Relaxed structures: Fd-3m YNi2(110) on Pbcn Mo2C(010)

2 cells of YNi2(110) on 3 of Mo2C(010), with [1-10] along [001]; the film is strained by +3.7% and −0.3% in the plane and −1.0% along its normal. The learned potential PET-MAD placed the film on the substrate, for up to three pairs of terminations. DFT then relaxed up to 6 Å on each side of the interface, with the rest of the substrate held and the rest of the film rigid, and the same atoms of each slab alone.

The interface (24 C, 48 Mo, 40 Ni and 20 Y atoms), relaxed in r2SCAN+rVV10:
132
Lattice="0 5.2073 0 -14.1628 0 0 0 0 38.4" pbc="T T F"
C -11.803 1.304 7.663
C -7.083 1.304 7.663
C -2.362 1.304 7.663
Mo -10.823 3.021 7.885
Mo -6.102 3.021 7.885
Mo -1.382 3.021 7.885
Mo -12.772 4.79 7.886
Mo -8.051 4.79 7.886
Mo -3.33 4.79 7.886
C -14.161 3.905 9.193
C -9.44 3.905 9.193
C -4.719 3.905 9.193
Mo -10.652 0.409 9.257
Mo -5.931 0.409 9.257
Mo -1.21 0.409 9.257
Mo -12.954 2.192 9.258
Mo -8.233 2.192 9.258
Mo -3.513 2.192 9.258
C -9.443 1.301 10.739
C -4.722 1.301 10.739
C -0.001 1.301 10.739
Mo -10.64 3.012 10.711
Mo -5.919 3.012 10.711
Mo -1.198 3.012 10.711
Mo -12.967 4.797 10.714
Mo -8.246 4.797 10.714
Mo -3.526 4.797 10.714
C -11.802 3.904 12.25
C -7.081 3.904 12.25
C -2.36 3.904 12.25
Mo -10.597 0.409 12.257
Mo -5.876 0.409 12.257
Mo -1.155 0.409 12.257
Mo -13.008 2.193 12.258
Mo -8.287 2.193 12.258
Mo -3.566 2.193 12.258
C -11.795 1.292 13.735
C -7.089 1.304 13.739
C -2.362 1.308 13.727
Mo -10.6 3.008 13.741
Mo -1.159 3.016 13.72
Mo -13.002 4.791 13.744
Mo -8.283 4.792 13.742
Mo -3.559 4.8 13.736
Mo -5.885 3.024 13.75
C 0 3.915 15.248
Mo -10.662 0.384 15.297
Mo -5.891 0.441 15.268
Mo -1.222 0.42 15.28
Mo -12.967 2.192 15.253
Mo -8.229 2.156 15.32
Mo -3.503 2.2 15.288
C -9.443 3.877 15.256
C -4.694 3.918 15.25
C -0.018 1.308 16.735
Mo -10.662 2.947 16.703
Mo -5.887 3.046 16.725
Mo -1.191 3.074 16.736
Mo -12.959 4.794 16.744
Mo -8.269 4.763 16.746
C -9.466 1.276 16.844
C -4.675 1.33 16.809
Mo -3.528 4.792 16.79
Mo -1.333 0.521 18.151
Mo -6.091 0.566 18.163
Mo -8.108 2.145 18.199
Mo -12.933 2.161 18.156
Mo -10.602 0.226 18.317
Mo -3.347 2.133 18.282
C -11.772 3.844 18.263
C -7.029 3.932 18.28
C -2.445 3.989 18.459
Ni -0.944 3.232 19.349
Ni -8.395 4.411 19.479
Ni -11.678 1.476 20.043
Ni -4.597 0.882 20.062
Y -5.458 3.524 20.118
Ni -2.645 4.793 20.282
Y -12.567 4.046 20.51
Ni -9.787 2.704 20.725
Ni -2.846 2.352 20.846
Ni -9.971 0.116 20.934
Y -0.27 1.258 20.929
Y -7.305 1.155 21.014
Ni -1.111 3.829 22.029
Ni -8.181 3.95 22.065
Ni -11.752 1.382 22.274
Ni -4.693 1.439 22.258
Y -3.888 4.011 23.053
Y -10.905 3.979 23.246
Ni -13.55 0.03 23.348
Ni -6.463 2.686 23.348
Ni -6.454 0.033 23.388
Y -9.172 1.397 23.375
Y -2.101 1.374 23.393
Ni -13.543 2.669 23.351
Ni -8.241 3.97 24.547
Ni -1.19 3.967 24.519
Ni -11.787 1.359 24.632
Ni -4.706 1.369 24.626
Ni -9.99 0.06 25.8
Ni -2.909 0.06 25.8
Y -7.313 1.365 25.801
Y -0.232 1.365 25.801
Ni -9.991 2.665 25.801
Ni -2.909 2.665 25.801
Y -12.672 3.969 25.801
Y -5.59 3.969 25.801
Ni -11.796 1.363 27.045
Ni -4.715 1.363 27.045
Ni -8.186 3.967 27.042
Ni -1.104 3.967 27.042
Y -9.132 1.364 28.193
Y -2.05 1.364 28.193
Y -10.848 3.968 28.193
Y -3.767 3.968 28.193
Ni -13.536 0.06 28.348
Ni -6.454 0.06 28.348
Ni -13.531 2.664 28.347
Ni -6.45 2.664 28.347
Ni -11.875 1.36 29.589
Ni -4.794 1.36 29.589
Ni -8.117 3.963 29.591
Ni -1.036 3.963 29.591
Ni -9.992 0.061 30.434
Ni -2.91 0.061 30.434
Ni -9.995 2.663 30.434
Ni -2.914 2.663 30.434
Y -7.503 1.362 30.785
Y -0.421 1.362 30.785
Y -12.485 3.967 30.784
Y -5.404 3.967 30.784

The strained slab of Fd-3m YNi2(110) alone (40 Ni and 20 Y atoms), relaxed in r2SCAN+rVV10:
60
Lattice="0 5.2073 0 -14.1628 0 0 0 0 24" pbc="T T F"
Ni -11.748 1.364 6.529
Ni -4.665 1.365 6.528
Ni -8.25 3.968 6.529
Ni -1.169 3.968 6.528
Y -7.473 1.365 7.203
Y -0.395 1.365 7.196
Y -12.524 3.968 7.201
Y -5.44 3.969 7.197
Ni -9.998 0.062 7.675
Ni -2.917 0.062 7.674
Ni -9.999 2.666 7.675
Ni -2.918 2.666 7.674
Ni -11.818 1.363 8.79
Ni -4.736 1.363 8.789
Ni -8.18 3.967 8.789
Ni -1.098 3.966 8.789
Ni -13.54 0.061 9.948
Ni -6.458 0.061 9.948
Ni -13.54 2.664 9.948
Ni -6.458 2.664 9.948
Y -9.089 1.362 9.978
Y -2.006 1.362 9.976
Y -10.91 3.966 9.977
Y -3.829 3.966 9.977
Ni -11.779 1.362 11.228
Ni -4.697 1.362 11.228
Ni -8.219 3.966 11.227
Ni -1.137 3.966 11.227
Ni -9.997 0.058 12.457
Ni -2.916 0.058 12.457
Y -7.321 1.364 12.458
Y -0.239 1.364 12.458
Ni -9.998 2.663 12.458
Ni -2.917 2.663 12.458
Y -12.679 3.967 12.458
Y -5.598 3.967 12.458
Ni -11.803 1.361 13.702
Ni -4.722 1.361 13.702
Ni -8.193 3.965 13.699
Ni -1.112 3.965 13.699
Y -9.139 1.363 14.85
Y -2.058 1.363 14.85
Y -10.855 3.966 14.85
Y -3.774 3.966 14.85
Ni -13.543 0.058 15.005
Ni -6.462 0.058 15.005
Ni -13.539 2.663 15.005
Ni -6.457 2.663 15.005
Ni -11.883 1.358 16.247
Ni -4.801 1.358 16.247
Ni -8.125 3.962 16.248
Ni -1.043 3.962 16.248
Ni -9.999 0.059 17.091
Ni -2.917 0.059 17.091
Ni -10.002 2.661 17.091
Ni -2.921 2.661 17.091
Y -7.51 1.36 17.442
Y -0.429 1.36 17.442
Y -12.492 3.966 17.441
Y -5.411 3.966 17.441

The interface (24 C, 48 Mo, 40 Ni and 20 Y atoms), relaxed in r2SCAN+rVV10:
132
Lattice="0 5.2073 0 -14.1628 0 0 0 0 36" pbc="T T F"
C -11.804 3.9 6.505
C -7.083 3.9 6.505
C -2.362 3.9 6.505
Mo -10.554 0.239 6.838
Mo -5.833 0.239 6.838
Mo -1.112 0.239 6.838
Mo -13.056 2.352 6.84
Mo -8.335 2.352 6.84
Mo -3.614 2.352 6.84
C -11.803 1.297 8.036
C -7.082 1.297 8.036
C -2.361 1.297 8.036
Mo -10.54 3.008 8.052
Mo -5.819 3.008 8.052
Mo -1.098 3.008 8.052
Mo -13.065 4.793 8.052
Mo -8.344 4.793 8.052
Mo -3.623 4.793 8.052
Mo -10.654 0.425 9.628
Mo -5.933 0.425 9.628
Mo -1.212 0.425 9.628
Mo -12.952 2.175 9.627
Mo -8.231 2.175 9.627
Mo -3.511 2.175 9.627
C -9.442 3.903 9.637
C -4.721 3.903 9.637
C 0 3.903 9.637
C -9.442 1.301 11.096
C -4.721 1.301 11.096
C 0 1.301 11.096
Mo -10.65 3.016 11.094
Mo -5.929 3.016 11.094
Mo -1.208 3.016 11.094
Mo -12.957 4.793 11.097
Mo -8.236 4.793 11.097
Mo -3.515 4.793 11.097
Mo -10.595 0.415 12.63
Mo -1.145 0.395 12.637
Mo -3.556 2.176 12.622
C -11.798 3.889 12.647
C -7.084 3.927 12.647
C -2.363 3.899 12.633
Mo -5.879 0.449 12.652
Mo -13.008 2.165 12.65
Mo -8.291 2.2 12.652
C -11.805 1.288 14.15
C -2.353 1.283 14.123
Mo -10.567 3.006 14.096
Mo -5.844 3.038 14.067
Mo -1.123 2.98 14.06
Mo -13.019 4.757 14.098
Mo -8.313 4.83 14.088
Mo -3.587 4.804 14.065
C -7.107 1.35 14.162
C -0.018 3.787 15.646
C -9.425 3.929 15.64
C -4.649 3.975 15.64
Mo -1.261 0.276 15.667
Mo -10.626 0.487 15.687
Mo -5.934 0.488 15.69
Mo -12.958 2.093 15.733
Mo -3.48 2.217 15.663
Mo -8.231 2.16 15.773
Mo -5.907 3.112 16.923
Mo -12.87 4.766 16.915
Mo -1.306 2.82 17.016
Mo -10.761 3.1 16.953
Mo -8.215 4.818 17
Mo -3.418 4.881 17.047
C -0.128 1.145 17.193
C -4.774 1.341 17.177
C -9.314 1.333 17.451
Ni -11.035 0.966 18.222
Ni -3.587 2.086 18.355
Ni -0.711 4.842 18.377
Y -6.543 1.277 18.999
Ni -9.348 2.627 18.986
Ni -7.327 3.776 18.993
Y -13.532 1.915 19.28
Ni -9.12 0.19 19.502
Ni -2.006 3.312 19.611
Y -4.665 4.178 19.729
Ni -2.183 0.698 19.754
Y -11.71 4.279 19.79
Ni -10.876 1.723 20.769
Ni -0.262 4.597 20.833
Ni -3.827 1.946 20.925
Ni -7.293 4.669 21.071
Y -8.127 2.051 21.779
Y -1.075 2.013 22
Ni -12.623 0.636 22.091
Ni -5.536 0.687 22.128
Ni -12.616 3.198 22.103
Y -2.836 4.619 22.143
Ni -5.551 3.257 22.174
Y -9.87 4.626 22.189
Ni -10.811 1.971 23.278
Ni -0.214 4.57 23.316
Ni -3.771 1.979 23.35
Ni -7.293 4.594 23.41
Ni -9.091 0.668 24.564
Ni -2.01 0.668 24.564
Y -13.496 1.974 24.564
Y -6.415 1.974 24.564
Ni -9.092 3.274 24.564
Ni -2.011 3.274 24.564
Y -11.773 4.578 24.564
Y -4.691 4.578 24.564
Ni -10.897 1.972 25.809
Ni -3.816 1.972 25.809
Ni -7.287 4.576 25.805
Ni -0.206 4.576 25.805
Y -8.233 1.973 26.956
Y -1.152 1.973 26.956
Y -9.95 4.577 26.956
Y -2.868 4.577 26.956
Ni -12.637 0.668 27.111
Ni -5.556 0.668 27.111
Ni -12.633 3.273 27.111
Ni -5.551 3.273 27.111
Ni -10.976 1.968 28.353
Ni -3.895 1.968 28.353
Ni -7.219 4.572 28.354
Ni -0.137 4.572 28.354
Ni -9.093 0.669 29.197
Ni -2.011 0.669 29.197
Ni -9.096 3.272 29.197
Ni -2.015 3.272 29.197
Y -13.685 1.971 29.549
Y -6.604 1.971 29.549
Y -11.586 4.576 29.547
Y -4.505 4.576 29.547

The interface (24 C, 48 Mo, 40 Ni and 20 Y atoms), relaxed in r2SCAN+rVV10:
132
Lattice="0 5.2073 0 -14.1628 0 0 0 0 38.4" pbc="T T F"
C -11.804 3.9 7.343
C -7.083 3.9 7.343
C -2.362 3.9 7.343
Mo -10.554 0.239 7.676
Mo -5.833 0.239 7.676
Mo -1.112 0.239 7.676
Mo -13.056 2.352 7.678
Mo -8.335 2.352 7.678
Mo -3.614 2.352 7.678
C -11.803 1.297 8.874
C -7.082 1.297 8.874
C -2.361 1.297 8.874
Mo -10.54 3.008 8.89
Mo -5.819 3.008 8.89
Mo -1.098 3.008 8.89
Mo -13.065 4.793 8.89
Mo -8.344 4.793 8.89
Mo -3.623 4.793 8.89
Mo -10.654 0.425 10.466
Mo -5.933 0.425 10.466
Mo -1.212 0.425 10.466
Mo -12.952 2.175 10.465
Mo -8.231 2.175 10.465
Mo -3.511 2.175 10.465
C -9.442 3.903 10.475
C -4.721 3.903 10.475
C 0 3.903 10.475
C -9.442 1.301 11.934
C -4.721 1.301 11.934
C 0 1.301 11.934
Mo -10.65 3.016 11.932
Mo -5.929 3.016 11.932
Mo -1.208 3.016 11.932
Mo -12.957 4.793 11.935
Mo -8.236 4.793 11.935
Mo -3.515 4.793 11.935
Mo -3.563 2.189 13.448
Mo -10.593 0.419 13.491
Mo -5.886 0.419 13.474
Mo -1.151 0.419 13.472
Mo -12.993 2.184 13.461
Mo -8.301 2.175 13.492
C -11.792 3.905 13.488
C -7.101 3.906 13.481
C -2.365 3.917 13.474
C -2.362 1.305 14.941
Mo -5.871 2.999 14.893
Mo -1.151 3.037 14.937
Mo -13.014 4.812 14.932
Mo -8.328 4.779 14.938
Mo -3.599 4.791 14.923
C -11.767 1.296 14.994
C -7.096 1.29 14.982
Mo -10.561 3.026 14.956
Mo -12.988 2.227 16.418
Mo -3.549 2.173 16.435
Mo -5.972 0.413 16.544
Mo -1.198 0.461 16.482
C -4.804 3.877 16.477
C -14.119 3.989 16.528
Mo -10.682 0.385 16.606
Mo -8.194 2.146 16.576
C -9.41 3.899 16.554
Mo -1.329 2.981 17.687
Mo -3.485 4.845 17.685
Mo -10.632 2.858 17.876
Mo -5.961 2.953 17.878
Mo -8.155 4.838 17.891
C -0.039 1.38 18.039
Mo -12.987 4.906 17.991
C -4.767 1.236 18.079
C -9.408 1.252 18.136
Ni -12.724 2.265 18.88
Ni -3.575 2.306 19.077
Ni -5.648 0.824 19.766
Y -8.274 2.382 19.961
Y -10.448 5.168 19.964
Ni -5.697 3.559 20.234
Y -1.121 1.98 20.352
Ni -12.912 3.761 20.523
Y -3.073 4.676 20.471
Ni -12.903 0.878 20.676
Ni -7.506 4.915 21.305
Ni -11.056 2.404 21.423
Ni -3.991 2.212 21.518
Ni -0.47 4.78 21.724
Ni -9.258 1.027 22.602
Y -6.679 2.268 22.628
Ni -9.245 3.62 22.611
Ni -2.255 0.935 22.826
Ni -2.26 3.489 22.835
Y -11.824 4.892 22.81
Y -4.981 4.895 22.8
Y -13.64 2.287 22.904
Ni -10.98 2.291 23.937
Ni -7.549 4.899 23.92
Ni -4.045 2.253 23.985
Ni -0.465 4.87 24.068
Ni -12.832 0.971 25.242
Ni -5.75 0.971 25.242
Y -8.431 2.275 25.241
Y -1.35 2.275 25.241
Ni -12.831 3.573 25.241
Ni -5.75 3.573 25.241
Y -10.155 4.878 25.241
Y -3.073 4.878 25.241
Ni -11.042 2.273 26.439
Ni -3.961 2.273 26.439
Ni -7.534 4.877 26.49
Ni -0.453 4.877 26.49
Y -13.715 2.273 27.682
Y -6.634 2.273 27.682
Y -11.934 4.877 27.687
Y -4.853 4.877 27.687
Ni -9.279 0.963 27.764
Ni -2.197 0.963 27.764
Ni -9.281 3.582 27.763
Ni -2.2 3.582 27.763
Ni -11.012 2.271 28.856
Ni -3.931 2.271 28.856
Ni -7.612 4.876 29.032
Ni -0.53 4.876 29.032
Ni -12.829 0.971 29.952
Ni -5.748 0.971 29.952
Ni -12.826 3.573 29.953
Ni -5.745 3.573 29.953
Y -8.282 2.274 30.335
Y -1.2 2.274 30.335
Y -10.399 4.877 30.463
Y -3.318 4.877 30.463
Ni -11.04 2.271 31.108
Ni -3.959 2.271 31.108

The strained slab of Fd-3m YNi2(110) alone (40 Ni and 20 Y atoms), relaxed in r2SCAN+rVV10:
60
Lattice="0 5.2073 0 -14.1628 0 0 0 0 25.6" pbc="T T F"
Ni -11.092 2.275 6.9
Ni -4.009 2.276 6.901
Y -10.446 4.879 7.585
Y -3.362 4.88 7.59
Y -8.35 2.276 7.707
Y -1.267 2.276 7.706
Ni -12.867 0.975 8.091
Ni -5.786 0.976 8.092
Ni -12.867 3.575 8.092
Ni -5.786 3.575 8.092
Ni -7.652 4.879 9.015
Ni -0.571 4.879 9.015
Ni -11.055 2.275 9.153
Ni -3.973 2.275 9.154
Ni -9.324 0.967 10.265
Ni -2.243 0.967 10.265
Ni -9.324 3.584 10.265
Ni -2.243 3.584 10.265
Y -13.762 2.275 10.354
Y -6.681 2.275 10.353
Y -11.972 4.879 10.359
Y -4.892 4.879 10.361
Ni -7.575 4.879 11.548
Ni -0.493 4.879 11.548
Ni -11.074 2.276 11.569
Ni -3.993 2.276 11.569
Ni -12.866 0.974 12.811
Ni -5.785 0.974 12.811
Y -8.465 2.278 12.81
Y -1.384 2.278 12.81
Ni -12.865 3.576 12.81
Ni -5.784 3.576 12.81
Y -10.189 4.881 12.81
Y -3.107 4.881 12.81
Ni -11.076 2.276 14.008
Ni -3.995 2.276 14.008
Ni -7.568 4.88 14.059
Ni -0.487 4.88 14.059
Ni -9.313 0.966 15.333
Ni -2.232 0.966 15.333
Y -13.75 2.276 15.251
Y -6.668 2.276 15.251
Ni -9.316 3.585 15.332
Ni -2.234 3.585 15.332
Y -11.968 4.88 15.256
Y -4.887 4.88 15.256
Ni -11.046 2.275 16.425
Ni -3.965 2.275 16.425
Ni -7.646 4.879 16.601
Ni -0.564 4.879 16.601
Ni -12.864 0.974 17.521
Ni -5.782 0.974 17.521
Ni -12.86 3.576 17.522
Ni -5.779 3.576 17.522
Y -8.316 2.277 17.905
Y -1.235 2.277 17.905
Y -10.433 4.88 18.032
Y -3.352 4.88 18.032
Ni -11.074 2.274 18.677
Ni -3.993 2.274 18.677
